Relaxed surfaces of LiSnP (P63mc)

Miller indices refer to the conventional cell with roughly a = 3.8 Å, c = 10.2 Å. A slab's termination, or an adsorbate's site, needn't be the most stable one. Unless it was free, the lattice is the bulk crystal's, which may come from another functional.

A (0001) slab (4 Li, 4 P and 4 Sn atoms), relaxed in r2SCAN+rVV10 with the first 6 atoms held:
12
Lattice="3.8327 0 0 -1.9163 3.3192 0 0 0 32.7102" pbc="T T F"
Li 0 2.213 12.344
P 1.916 1.106 13.788
Sn 0 0 15.162
Li 1.916 1.106 17.548
P 0 2.213 18.992
Sn 0 0 20.366
Li 1.916 1.106 7.386
P 0 2.213 8.438
Sn 0 0 9.892
Li 0 2.213 22.657
P 1.916 1.106 23.833
Sn 0 0 25.251

A (10-10) slab (10 Li, 10 P and 10 Sn atoms), relaxed in r2SCAN+rVV10 with the first 16 atoms held:
30
Lattice="3.8327 0 0 0 10.4081 0 0 0 30.876" pbc="T T F"
Li 0 0.037 11.566
P 0 6.684 11.566
P 1.916 1.48 12.672
Li 1.916 5.241 12.672
Sn 0 2.855 13.778
Sn 0 8.059 13.778
Li 1.916 0.037 14.885
P 1.916 6.684 14.885
P 0 1.48 15.991
Li 0 5.241 15.991
Sn 1.916 2.855 17.098
Sn 1.916 8.059 17.098
Li 0 0.037 18.204
P 0 6.684 18.204
P 1.916 1.48 19.31
Li 1.916 5.241 19.31
Sn 0 7.857 7.49
P 1.916 6.293 8.223
Li 0 4.493 8.745
Li 1.916 0.305 8.848
P 0 1.891 9.178
Sn 1.916 7.934 10.334
Sn 1.916 2.954 10.53
Sn 0 8.158 20.346
Sn 0 2.73 20.542
P 1.916 7.095 21.698
Li 0 5.509 22.028
Li 1.916 9.697 22.131
P 0 1.089 22.653
Sn 1.916 2.653 23.385

A (10-13) slab (10 Li, 10 P and 10 Sn atoms), relaxed in r2SCAN+rVV10 with the first 12 atoms held:
30
Lattice="3.8327 0 0 1.9163 14.4042 0 0 0 26.8221" pbc="T T F"
Sn 1.916 11.878 11.288
P 1.916 9.355 11.937
Li 3.833 14.367 12.138
P 3.833 1.771 12.336
Sn 1.916 3.528 12.487
Li 1.916 6.782 12.538
Sn 3.833 9.583 13.686
P 3.833 7.061 14.335
Li 1.916 12.072 14.536
P 3.833 13.88 14.735
Sn 3.833 1.234 14.885
Li 3.833 4.488 14.936
P 3.833 0.736 7.892
Li 1.916 12.661 8.043
Li 3.832 2.962 9.107
Sn 1.916 0.209 9.429
P 3.833 11.769 9.5
Sn 3.832 6.259 9.777
P 1.916 4.609 10.126
Li 3.833 9.289 10.219
Sn 1.916 7.467 16.055
Li 3.833 9.782 16.835
Li 1.917 2.483 16.853
P 1.916 5.052 17.087
P 1.917 11.511 17.071
Sn 3.833 13.29 17.357
Sn 3.832 5.596 18.782
P 3.833 8.45 19.078
Sn 1.916 10.291 19.459
Li 1.916 7.494 20.332

A (10-11) slab (10 Li, 10 P and 10 Sn atoms), relaxed in r2SCAN+rVV10 with the first 14 atoms held:
30
Lattice="3.8327 0 0 1.9163 10.9245 0 0 0 29.8935" pbc="T T F"
Sn 1.916 6.669 11.686
P 3.833 10.654 11.795
P 3.833 5.024 12.322
Li 1.916 3.312 12.938
Sn 3.833 0.703 13.267
Li 3.833 8.606 13.465
Sn 3.833 5.661 14.848
P 1.916 9.646 14.957
P 1.916 4.015 15.484
Li 3.833 2.304 16.1
Sn 3.833 10.619 16.429
Li 1.916 7.598 16.627
Sn 1.916 4.652 18.01
P 3.833 8.637 18.12
Li 3.833 10.297 7.395
Sn 3.833 7.458 8.088
P 3.833 0.262 8.535
P 1.916 6.134 9.119
Sn 1.916 1.448 9.778
Li 3.83 4.274 9.829
Li 1.916 9.568 10.467
P 3.833 3.022 18.608
Li 1.916 1.556 19.331
Sn 1.916 9.931 19.264
Li 3.832 7.581 20.654
Li 3.833 0.563 21.347
Sn 3.833 3.495 21.305
P 1.916 8.936 21.702
P 1.917 1.83 21.971
Sn 3.833 10.09 23.128
